Relaxed surfaces of FeSb (P63/mmc)

Miller indices refer to the conventional cell with roughly a = 4.0 Å, c = 5.0 Å. A slab's termination, or an adsorbate's site, needn't be the most stable one. Unless it was free, the lattice is the bulk crystal's, which may come from another functional.

A (11-22) slab (32 Fe and 32 Sb atoms), relaxed in r2SCAN:
64
Lattice="7.1517 0 0 0 13.0272 0 0 0 26.9062" pbc="T T F"
Sb 6.06 0.147 7.702
Sb 6.06 6.66 7.702
Sb 4.713 3.555 7.763
Sb 4.713 10.069 7.763
Fe 3.57 5.752 8.744
Fe 3.57 12.265 8.744
Fe 6.897 2.504 8.776
Fe 6.897 9.018 8.776
Sb 2.091 1.498 9.196
Sb 2.091 8.011 9.196
Sb 1.069 4.799 9.313
Sb 1.069 11.313 9.313
Fe 4.583 1.388 9.36
Fe 4.583 7.901 9.36
Fe 7.012 0.466 10.245
Fe 3.502 3.739 10.202
Fe 7.012 6.98 10.245
Fe 3.502 10.253 10.202
Sb 5.894 2.775 11.19
Sb 4.709 5.946 11.151
Sb 5.894 9.289 11.19
Sb 4.709 12.459 11.151
Fe 3.447 1.754 11.812
Fe 7.12 4.99 11.847
Fe 3.447 8.268 11.812
Fe 7.12 11.504 11.847
Sb 1.094 0.779 12.628
Sb 2.323 4.012 12.617
Sb 1.094 7.293 12.628
Sb 2.323 10.526 12.617
Fe 3.5 6.302 13.443
Fe 3.5 12.815 13.443
Fe 7.075 2.996 13.463
Fe 7.075 9.51 13.463
Sb 4.67 2.005 14.278
Sb 5.899 5.286 14.289
Sb 4.67 8.519 14.278
Sb 5.899 11.799 14.289
Fe 7.023 1.03 15.094
Fe 3.544 4.308 15.059
Fe 7.023 7.544 15.094
Fe 3.544 10.821 15.059
Sb 2.318 0.009 15.716
Sb 2.318 6.523 15.716
Sb 1.134 3.352 15.755
Sb 1.134 9.866 15.755
Fe 3.437 2.318 16.661
Fe 7.078 5.558 16.704
Fe 3.437 8.832 16.661
Fe 7.078 12.072 16.704
Fe 1.007 1.396 17.546
Fe 1.007 7.91 17.546
Sb 4.644 4.499 17.593
Sb 4.644 11.012 17.593
Sb 5.667 1.287 17.711
Sb 5.667 7.8 17.711
Fe 3.321 0.28 18.13
Fe 3.321 6.793 18.13
Fe 7.146 3.546 18.162
Fe 7.146 10.06 18.162
Sb 1.137 5.743 19.143
Sb 1.137 12.256 19.143
Sb 2.484 2.638 19.205
Sb 2.484 9.151 19.205

A (11-22) slab (32 Fe and 32 Sb atoms, net moment 0.1 μB), relaxed in r2SCAN with the first 24 atoms held:
64
Lattice="7.1517 0 0 0 13.0272 0 0 0 27.7331" pbc="T T F"
Fe 0 5 11.841
Fe 0 11.514 11.841
Fe 3.576 1.787 11.895
Fe 3.576 8.3 11.895
Sb 1.206 0.759 12.654
Sb 2.37 4.027 12.667
Sb 1.206 7.273 12.654
Sb 2.37 10.54 12.667
Fe 0 2.999 13.426
Fe 0 9.512 13.426
Fe 3.576 6.299 13.48
Fe 3.576 12.813 13.48
Sb 5.946 5.271 14.239
Sb 5.946 11.785 14.239
Sb 4.782 2.025 14.253
Sb 4.782 8.539 14.253
Fe 0 0.998 15.011
Fe 0 7.511 15.011
Fe 3.576 4.298 15.066
Fe 3.576 10.811 15.066
Sb 2.37 0.024 15.838
Sb 1.206 3.27 15.824
Sb 2.37 6.538 15.838
Sb 1.206 9.783 15.824
Sb 6.042 0.148 7.717
Sb 4.757 3.606 7.826
Sb 5.796 7.01 8.001
Fe 6.952 2.513 8.725
Fe 3.622 12.382 8.738
Fe 3.633 5.784 8.804
Fe 0.091 8.981 8.829
Sb 2.159 1.598 9.245
Sb 1.172 11.357 9.241
Sb 1.138 4.84 9.284
Fe 4.64 1.452 9.411
Sb 2.485 8.051 9.404
Fe 7.096 0.493 10.223
Fe 3.559 3.788 10.285
Fe 0.015 7.016 10.259
Fe 3.488 10.347 10.331
Sb 5.888 9.318 11.019
Sb 4.793 6.047 11.128
Sb 4.78 12.487 11.143
Sb 5.991 2.815 11.16
Fe 7.126 12.05 16.63
Fe 3.522 2.286 16.681
Fe 0.01 5.505 16.664
Fe 3.515 8.836 16.687
Sb 5.882 7.782 17.365
Sb 4.801 4.454 17.496
Fe 1.06 1.359 17.647
Sb 4.725 11.018 17.58
Sb 5.735 1.232 17.688
Fe 7.131 10.004 18.131
Fe 3.413 0.249 18.212
Fe 0.099 3.494 18.232
Fe 3.528 6.773 18.211
Sb 1.125 5.793 19.146
Sb 2.287 8.925 19.139
Sb 1.173 12.137 19.088
Sb 2.6 2.484 19.331
Fe 3.516 4.909 19.716
Fe 7.042 7.981 19.651
Sb 4.817 6.978 20.524
